Relaxed surfaces of C4Hf8PBr7Au (Cm)

Miller indices refer to the conventional cell with roughly a = 12.0 Å, b = 7.0 Å, c = 10.3 Å, beta = 90.2°. A slab's termination, or an adsorbate's site, needn't be the most stable one. Unless it was free, the lattice is the bulk crystal's, which may come from another functional.

A (001) slab with H added as an adsorbate (AuBr7C4HHf8P), relaxed in r2SCAN with the first 16 atoms held:
22
Lattice="3.464 6.0072 0 -6.9409 0 0 0 0 23.1691" pbc="T T F"
Br -5.222 1.01 6.265
Br -1.751 1.01 6.267
Br -3.49 4.013 6.265
Br -0.018 4.013 6.256
Hf -3.489 2.012 8.2
Hf -0.015 2.016 8.201
Hf -1.751 5.012 8.198
Hf 1.712 5.01 8.201
C -3.488 0 9.319
C -0.01 0.006 9.323
C -1.747 3.019 9.319
C 1.711 3.016 9.329
Hf -5.18 1.03 10.544
Hf -1.792 1.034 10.532
Hf -3.487 3.967 10.544
Hf -0.021 4.014 10.511
P -3.481 2.011 12.172
Br -0.018 2.021 12.393
Br -1.744 5.008 12.399
Br 1.707 5.01 12.393
Au -3.495 1.948 14.487
H -3.514 1.872 16.086

A (001) slab with OH added as an adsorbate (AuBr7C4HHf8OP), relaxed in r2SCAN with the first 16 atoms held:
23
Lattice="3.464 6.0072 0 -6.9409 0 0 0 0 23.1691" pbc="T T F"
Br -5.222 1.01 6.265
Br -1.751 1.01 6.267
Br -3.49 4.013 6.265
Br -0.018 4.013 6.256
Hf -3.489 2.012 8.2
Hf -0.015 2.016 8.201
Hf -1.751 5.012 8.198
Hf 1.712 5.01 8.201
C -3.488 0 9.319
C -0.01 0.006 9.323
C -1.747 3.019 9.319
C 1.711 3.016 9.329
Hf -5.18 1.03 10.544
Hf -1.792 1.034 10.532
Hf -3.487 3.967 10.544
Hf -0.021 4.014 10.511
P -3.492 2.031 12.199
Br -0.02 2.02 12.396
Br -1.745 5.014 12.401
Br 1.705 5.017 12.395
Au -3.478 1.912 14.41
O -3.488 1.69 16.364
H -3.317 2.532 16.802
